Relaxed structures: amorphous Si50La34P16 oxide

A learned potential made each cell by melting and quenching, and DFT then relaxed it at 0 K.

A cell of the glass, with its volume free (La12O67P6Si17), relaxed in r2SCAN+rVV10:
102
Lattice="11.4324 0 0 0 11.4324 0 0 0 11.4324" pbc="T T T"
La 8.67 6.477 0.128
O 6.019 10.204 0.109
P 8.085 1.569 0.224
Si 3.286 1.298 0.292
O 9.04 2.781 0.346
O 6.624 7.63 0.976
La 1.632 10.008 1.012
O 4.129 0.155 1.083
O 1.402 5.077 1.238
O 0.718 7.963 1.22
La 8.19 9.973 1.215
O 2.83 2.477 1.304
O 4.873 5.804 1.264
Si 5.128 10.36 1.456
O 0.145 2.314 1.648
O 5.814 3.062 1.631
O 9.529 8.004 1.594
O 7.88 1.045 1.651
O 3.972 9.2 1.814
P 5.996 6.613 1.918
Si 1.573 1.944 2.346
Si 10.988 8.044 2.293
O 1.732 0.346 2.445
O 7.121 5.745 2.478
O 6.205 10.248 2.637
La 9.553 2.572 2.881
O 11.281 9.547 2.964
P 5.822 2.897 3.147
La 2.684 5.155 3.144
O 5.372 7.396 3.182
Si 3.959 8.339 3.239
O 2.695 7.431 3.314
O 10.955 6.841 3.446
O 10.284 0.606 3.491
O 5.237 1.573 3.57
O 8.865 9.825 3.551
O 1.919 2.801 3.678
O 7.269 3.126 3.651
O 4.95 4.055 3.775
Si 10.284 10.505 3.924
O 9.638 4.8 4.191
O 4.176 9.359 4.477
P 10.024 6.241 4.559
O 8.756 7.024 4.799
La 6.941 9.377 4.793
La 7.054 5.114 5.011
La 3.605 2.052 5.208
O 1.923 5.239 5.323
O 10.861 10.376 5.461
O 10.915 6.276 5.828
O 8.06 11.111 5.764
Si 4.014 10.039 5.988
O 5.86 3.075 6.11
O 6.218 7.23 6.068
O 3.091 11.357 6.055
O 0.402 1.348 6.168
Si 0.79 5.425 6.411
O 5.529 10.319 6.429
Si 11.166 11.385 6.683
O 0.102 3.997 6.862
O 3.365 8.903 6.99
O 2.421 2.682 7.135
Si 8.291 0.102 7.246
Si 0.804 2.594 7.199
O 7.992 4.712 7.423
O 9.849 0.404 7.538
Si 6.062 2.301 7.47
Si 6.411 7.389 7.638
O 7.4 1.379 7.78
O 1.227 6.224 7.764
O 0.668 10.605 7.828
O 4.859 1.342 7.915
O 7.958 7.737 8.003
O 6 5.929 8.336
O 10.142 9.057 8.45
O 7.886 10.354 8.389
O 5.557 8.469 8.498
Si 3.94 8.732 8.499
La 2.658 0.718 8.556
O 0.516 1.921 8.641
P 7.047 4.787 8.569
O 6.131 3.501 8.666
Si 8.607 8.935 8.893
Si 1.733 6.967 9.091
O 3.312 7.353 9.078
Si 0.064 9.672 9.088
O 1.033 8.402 9.325
O 3.78 10.114 9.337
La 5.964 11.28 9.551
O 7.498 4.951 10.015
O 1.582 6.04 10.402
O 11.402 10.503 10.45
O 4.153 1.867 10.478
O 8.426 8.638 10.452
O 0.778 3.726 10.627
La 11.123 1.651 10.759
O 8.803 0.416 10.899
O 6.818 1.887 10.86
O 1.991 0.627 11.011
La 5.273 3.828 11.116
P 0.736 5.067 11.315
O 10.733 5.602 11.374

A cell of the glass, with its volume free (La11O63P5Si17), relaxed in r2SCAN+rVV10:
96
Lattice="11.0018 0 0 0 11.0018 0 0 0 11.0018" pbc="T T T"
O 9.408 3.439 0.026
O 6.729 6.462 0.04
La 9.322 5.985 0.454
O 2.302 9.482 0.59
O 0.629 5.197 0.708
Si 0.747 9.072 0.7
O 6.511 8.856 0.755
Si 6.669 1.965 0.905
Si 5.566 10.126 1.144
O 5.782 3.244 1.207
O 2.931 3.545 1.193
La 4.837 5.362 1.172
O 10.841 10.347 1.307
O 0.494 7.651 1.384
O 6.287 0.495 1.492
P 9.363 2.961 1.488
O 8.158 2.034 1.609
O 10.652 2.202 1.797
Si 1.264 6.19 1.821
O 2.84 6.542 1.939
O 9.142 4.211 2.326
O 3.849 1.351 2.397
O 4.567 9.79 2.389
Si 3.316 2.875 2.571
O 8.521 6.817 2.608
O 5.974 6.662 2.718
Si 3.715 10.953 3.199
O 4.371 3.898 3.332
O 0.721 5.949 3.326
P 7.225 7.347 3.3
O 2.227 10.398 3.322
O 7.148 8.796 3.528
O 2.079 2.717 3.646
La 0.063 0.647 3.724
O 8.813 0.932 3.89
La 2.782 8.004 4.022
O 6.296 2.325 4.183
La 9.801 5.306 4.346
O 4.368 0.087 4.687
Si 7.609 1.511 4.738
O 10.51 2.906 4.723
Si 5.174 3.393 4.677
O 7.365 6.572 4.745
O 0.627 8.76 4.656
Si 2.308 2.711 5.286
O 5.834 4.627 5.443
O 4.626 7.045 5.38
O 6.967 0.199 5.481
O 3.94 2.775 5.559
Si 5.999 6.234 5.654
O 1.606 1.362 5.775
O 8.155 2.535 5.899
O 1.746 4.152 5.873
O 10.054 6.978 6.045
Si 0.327 7.998 6.029
Si 9.784 2.647 6.127
O 1.712 6.902 6.081
O 3.073 9.325 6.203
Si 4.071 10.576 6.187
O 9.803 4.184 6.818
Si 1.892 5.449 6.802
O 5.506 9.853 6.801
P 6.858 10.667 6.9
O 10.181 1.392 7.056
O 6.463 6.646 7.152
O 3.696 0.634 7.326
O 0.167 8.955 7.308
O 7.998 9.778 7.271
O 3.405 5.423 7.47
La 8.544 7.583 7.817
La 4.328 7.817 7.845
La 1.24 10.964 7.771
O 6.673 0.806 7.881
O 0.839 5.496 8.003
Si 10.459 4.672 8.253
O 5.227 4.002 8.53
P 3.924 4.7 8.824
O 10.835 3.302 8.959
O 9.45 5.667 9.023
O 2.947 9.338 9.034
La 4.737 1.724 9.101
La 8.777 1.709 9.105
O 2.907 3.625 9.212
O 6.174 8.282 9.33
O 4.034 5.885 9.77
O 10.936 0.798 9.917
O 2.624 0.753 10.029
O 10.986 9.194 10.242
O 6.762 1.886 10.295
O 8.441 8.009 10.321
Si 3.087 10.225 10.361
O 8.667 10.841 10.483
P 6.931 7.91 10.586
Si 10.199 10.596 10.736
La 1.131 2.861 10.793
O 4.659 10.402 10.803

A cell of the glass, with its volume free (La12O67P6Si17), relaxed in r2SCAN+rVV10:
102
Lattice="11.1615 0 0 0 11.1615 0 0 0 11.1615" pbc="T T T"
O 1.056 10.997 0.01
O 11.092 6.887 0.131
O 7.775 3.101 0.197
O 10.425 9.286 0.376
Si 4.879 0.253 0.587
Si 7.647 1.53 0.597
O 10.988 3.256 0.611
Si 7.894 4.595 0.81
Si 6.077 6.689 0.868
O 6.052 1.347 1.009
P 1.223 3.647 0.971
O 6.247 5.065 0.993
O 5.288 9.906 0.998
O 1.734 5.052 1.22
P 10.997 7.986 1.187
O 3.576 0.836 1.303
La 4.239 3.299 1.285
O 4.715 7.391 1.497
O 1.268 8.43 1.576
O 7.332 7.33 1.652
O 8.604 1.175 1.864
O 8.254 9.77 2.078
O 8.61 4.695 2.191
Si 4.909 8.909 2.188
O 1.699 2.876 2.316
O 10.113 7.752 2.362
La 1.623 11.005 2.485
Si 7.717 8.418 2.789
Si 8.986 11.046 2.773
O 3.585 9.41 2.949
O 10.54 10.779 3.057
O 6.137 8.892 3.238
O 4.795 2.369 3.389
O 5.347 4.772 3.758
Si 1.192 2.953 3.907
O 10.821 3.256 4.015
O 8.287 7.979 4.2
P 5.541 3.341 4.291
La 9.147 4.738 4.33
O 8.229 11.145 4.255
O 1.746 1.51 4.378
O 0.153 6.128 4.519
O 7 2.956 4.575
O 1.71 9.397 4.631
Si 3.312 9.362 4.648
O 2.061 4.177 4.677
La 10.562 8.4 4.878
O 4.305 8.174 5.126
O 3.996 10.718 5.263
Si 1.292 5.453 5.379
O 4.852 3.317 5.718
La 6.208 9.595 5.689
Si 8.773 0.096 5.788
O 10.027 1.129 5.849
O 7.288 5.163 6.014
La 4.938 5.958 5.978
O 2.424 6.56 5.96
La 3.11 1.561 6.283
O 9.152 9.82 6.401
O 9.438 3.45 6.515
O 9.406 6.749 6.529
O 6.765 7.579 6.567
O 7.486 0.521 6.694
O 0.751 4.928 6.826
Si 7.867 6.445 6.826
P 10.218 2.225 6.966
O 0.488 8.032 7.046
La 6.94 2.941 7.129
O 0.564 2.3 7.202
Si 1.995 7.58 7.233
O 2.987 8.827 7.565
O 5.073 1.44 7.746
O 4.543 7.038 8.027
O 5.41 9.452 8.04
O 2.98 4.089 8.17
O 5.521 4.498 8.189
Si 1.55 4.838 8.236
O 9.548 1.737 8.267
O 7.864 5.955 8.414
O 1.895 6.483 8.528
P 4.314 8.479 8.463
O 2.683 1.221 8.707
La 10.495 6.813 8.772
La 8.195 10.394 8.837
Si 4.243 1.349 9.126
Si 4.314 4.276 9.207
O 0.465 4.484 9.326
O 10.522 10.647 9.431
O 8.569 8.081 9.572
La 0.518 1.891 9.703
Si 7.693 6.74 9.828
O 1 8.779 9.805
O 4.553 2.782 9.932
O 3.878 8.56 9.903
O 4.799 0.221 10.135
P 0.244 9.92 10.438
O 7.924 0.615 10.489
O 3.955 5.202 10.471
O 6.244 7.076 10.46
O 8.413 5.638 10.81
La 2.485 7.015 11.049
O 2.183 2.951 11.136

A cell of the glass, with its volume free (La11O63P5Si17), relaxed in r2SCAN+rVV10:
96
Lattice="10.9918 0 0 0 10.9918 0 0 0 10.9918" pbc="T T T"
O 10.187 7.611 0.038
O 6.416 5.611 0.306
O 7.776 8.273 0.31
O 4.098 6.732 0.392
Si 2.578 7.287 0.414
Si 3.667 2.782 0.525
O 9.99 10.348 0.531
O 7.561 1.814 0.642
O 8.608 4.288 0.698
O 2.1 2.906 0.808
La 0.201 4.579 1.043
O 10.116 2.406 1.37
O 1.742 6.319 1.405
O 2.658 8.639 1.364
Si 3.749 9.879 1.385
La 0.813 0.795 1.462
Si 8.526 2.77 1.468
O 4.595 2.479 1.825
O 3.013 0.177 1.92
O 5.046 9.424 2.215
La 9.188 8.78 2.301
O 10.153 6.159 2.695
O 7.45 10.242 2.715
O 8.186 2.983 3.021
O 0.384 9.46 2.995
O 0.702 3.778 3.242
Si 5.968 10.225 3.266
Si 4.443 2.018 3.366
La 1.584 7.415 3.489
O 5.267 0.65 3.659
O 2.853 2.139 3.775
O 0.279 0.94 3.863
O 7.733 5.748 3.999
Si 9.397 6.09 4.125
Si 1.921 3.413 4.182
O 3.624 8.241 4.245
Si 0.018 10.412 4.302
O 5.079 3.135 4.389
O 2.956 4.716 4.387
La 9.667 2.635 4.589
O 9.454 7.637 4.584
O 5.903 9.253 4.688
O 9.485 10.239 4.727
O 5.477 5.653 4.908
Si 4.406 4.402 5.142
O 9.876 5.002 5.216
P 6.971 5.537 5.348
P 4.511 8.778 5.334
O 1.097 9.772 5.405
O 1.186 3.057 5.615
O 3.896 10.139 5.804
O 1.413 7.355 5.908
O 7.234 4.214 6.052
O 7.424 6.636 6.321
La 8.319 8.936 6.313
O 4.696 7.874 6.505
P 1.007 8.693 6.528
O 8.265 0.812 6.646
O 5.434 1.138 6.682
O 2.774 1.307 6.656
O 4.118 4.312 6.717
O 0.085 0.971 6.827
Si 1.349 2.016 6.833
Si 4.016 0.322 6.895
O 10.596 8.688 7.134
O 9.549 2.881 7.307
Si 6.808 0.561 7.459
Si 9.599 1.293 7.573
La 9.194 5.053 7.582
O 0.768 5.242 7.574
O 1.971 9.01 7.653
O 6.738 9.983 7.658
La 3.05 6.628 7.888
O 1.377 2.837 8.242
O 3.962 10.863 8.428
La 5.355 3.327 8.475
O 6.811 1.417 8.814
P 1.061 4.308 8.751
O 9.613 0.448 8.923
O 4.952 5.764 9.04
O 8.893 8.555 9.084
O 7.42 4.143 9.216
O 2.299 4.79 9.464
O 10.792 4.243 9.61
La 0.254 9.442 9.56
Si 3.453 0.185 9.929
O 8.501 6.251 9.875
O 2.015 7.631 9.95
O 1.87 0.041 10.18
O 3.973 1.722 10.259
P 8.819 7.715 10.349
La 7.857 10.926 10.533
Si 7.685 4.965 10.56
Si 4.938 5.605 10.641
O 4.441 4.06 10.844
O 4.299 10.122 10.843

A cell of the glass, with its volume free (La12O67P6Si17), relaxed in r2SCAN+rVV10:
102
Lattice="11.2521 0 0 0 11.2521 0 0 0 11.2521" pbc="T T T"
Si 3.697 1.755 0.24
O 9.92 10.013 0.427
Si 10.935 2.46 0.578
O 9.304 2.335 0.762
O 2.308 8.049 0.753
La 6.183 10.336 0.913
O 4.723 8.142 1.342
La 0.395 6.493 1.449
O 7.591 4.47 1.607
P 3.342 8.697 1.684
O 3.37 10.215 1.734
O 3.681 1.945 1.877
O 2.908 5.381 1.941
O 0.325 2.231 2.032
P 9.691 9.649 1.98
O 10.062 4.838 2.084
O 10.209 8.252 2.151
O 8.222 9.942 2.284
O 6.258 1.387 2.565
P 8.654 4.818 2.668
O 10.5 10.725 2.702
La 1.498 0.285 2.906
Si 4.967 2.268 2.891
O 5.034 3.942 2.856
O 2.863 8.27 3.141
Si 3.777 4.954 3.226
La 8.595 1.156 3.415
O 8.24 6.063 3.396
O 8.647 3.648 3.706
O 0.505 6.064 3.796
O 4.413 6.292 3.936
La 0.101 3.564 4.123
O 1.859 1.958 4.32
O 4.411 1.959 4.398
O 2.85 4.223 4.354
Si 3.545 7.556 4.47
O 10.304 1.641 4.779
Si 3.11 2.743 5.036
O 11.249 8.384 5.038
Si 0.706 6.926 5.133
O 1.249 10.719 5.207
O 4.441 8.645 5.252
La 7.228 5.186 5.386
O 2.314 7.128 5.4
O 6.748 9.861 5.429
O 6.693 7.26 5.529
O 7.722 1.126 5.582
Si 5.929 8.55 5.945
Si 0.375 9.628 6.015
O 5.078 4.236 6.069
Si 6.888 11.222 6.302
O 10.859 3.643 6.529
O 0.149 6.185 6.457
O 2.899 2.558 6.582
O 10.193 10.28 6.616
La 2.876 0.261 7.004
O 5.459 0.295 6.951
La 10.049 1.547 7.136
O 8.912 5.314 7.106
Si 10.499 5.062 7.211
O 1.205 9.177 7.305
P 5.362 4.329 7.558
O 8.753 8.178 7.6
O 5.682 8.584 7.599
O 7.899 10.813 7.615
Si 9.105 9.688 7.725
O 6.091 5.649 7.773
O 6.2 3.17 8.042
O 1.026 0.789 8.467
O 4.051 4.418 8.451
O 3.626 9.784 8.492
O 3.783 1.649 8.807
O 10.948 5.131 8.781
P 4.835 8.949 8.873
La 7.865 6.558 8.998
La 6.108 1.086 9.095
Si 3.278 3.12 9.122
O 1.718 3.514 9.088
O 8.843 1.884 9.193
O 9.784 9.949 9.238
La 1.64 8.319 9.342
O 4.267 7.657 9.482
Si 0.793 4.605 9.844
O 5.76 9.697 9.811
Si 1.115 0.491 10.066
O 1.63 5.879 10.414
O 1.207 10.185 10.387
O 8.726 5.091 10.517
O 10.663 7.91 10.471
P 9.616 9.02 10.496
O 8.211 8.499 10.633
Si 8.382 1.836 10.737
O 11.108 1.254 10.768
O 7.114 2.922 10.837
O 3.756 3.268 10.757
O 6.186 5.43 10.818
O 7.675 0.413 11.04
O 2.268 1.159 11.073
O 4.944 0.815 11.164
O 0.166 3.891 11.177
Si 7.434 4.483 11.218
La 4.048 5.928 11.179

A cell of the glass, with its volume free (La11O63P5Si17), relaxed in r2SCAN+rVV10:
96
Lattice="11.0157 0 0 0 11.0157 0 0 0 11.0157" pbc="T T T"
Si 8.167 7.25 0.133
O 2.749 8.196 0.21
Si 2.857 2.425 0.346
La 8.034 3.001 0.338
O 3.285 4.042 0.377
O 8.984 8.576 0.42
Si 4.171 8.994 0.478
O 5.866 3.821 0.773
Si 10.98 2.047 0.877
O 3.736 10.473 0.869
O 10.273 3.513 0.991
O 0.775 7.016 0.972
O 0.847 9.545 1.116
O 4.713 6.129 1.237
Si 4.542 4.526 1.303
P 1.583 8.253 1.347
O 7.273 6.894 1.469
O 5.162 8.527 1.696
La 9.664 10.332 1.69
O 3.029 1.841 1.855
O 8.052 1.447 2.035
La 10.55 5.514 2.049
Si 5.785 7.056 2.019
Si 3.894 0.48 2.121
O 5.461 0.875 2.124
O 0.196 1.288 2.267
O 1.584 4.267 2.681
O 2.33 8.111 2.655
O 4.139 4.291 2.899
Si 6.828 0.959 2.951
O 10.399 8.551 3.344
O 7.341 10.469 3.401
O 3.325 10.985 3.516
P 2.749 4.291 3.619
O 5.934 6.677 3.603
O 9.925 3.688 3.962
O 8.55 5.862 4.12
O 6.635 1.858 4.282
O 9.959 10.786 4.325
La 1.266 1.22 4.38
O 2.687 5.611 4.466
P 10.672 9.425 4.542
O 2.839 3.119 4.586
Si 7.244 6.724 4.614
O 7.727 8.251 4.668
La 3.314 8.914 4.718
O 0.056 5.907 4.836
Si 6.976 9.676 4.786
O 1.122 9.824 4.759
Si 9.702 4.954 4.932
O 5.429 9.567 5.003
La 8.908 1.957 5.403
Si 1.512 5.99 5.606
La 4.898 2.322 5.801
O 10.227 8.683 5.823
O 2.929 0.735 6.125
O 6.808 6.194 6.064
O 7.679 10.464 6.055
O 2.027 7.373 6.199
O 10.901 1.586 6.365
O 9.225 4.459 6.354
O 1.464 4.749 6.643
O 4.95 4.479 6.912
O 7.112 2.266 7.038
O 3.564 9.617 7.258
Si 5.999 5.626 7.369
P 3.389 0.131 7.486
Si 10.352 8.565 7.466
Si 7.809 10.03 7.628
O 4.691 0.933 7.738
O 10.816 7.096 7.939
O 8.802 8.792 7.887
O 5.313 7.017 8.04
O 0.347 9.636 8.097
O 2.677 3.214 8.182
P 1.796 4.452 8.167
O 6.425 9.483 8.233
O 8.455 0.358 8.292
Si 7.799 1.884 8.448
O 6.936 4.977 8.514
La 2.172 8.096 8.546
O 2.373 0.28 8.599
La 0.257 1.299 8.599
La 9.37 5.236 8.555
O 0.452 4.075 8.789
O 2.441 5.699 8.751
O 9.06 2.812 8.878
Si 5.958 8.152 9.03
La 4.909 3.256 9.21
O 6.791 1.922 9.702
O 7.133 7.471 9.895
O 4.79 8.714 10.023
O 3.884 1.739 10.399
O 10.012 1.118 10.964
O 1.303 2.253 10.95
O 9.012 5.859 10.955
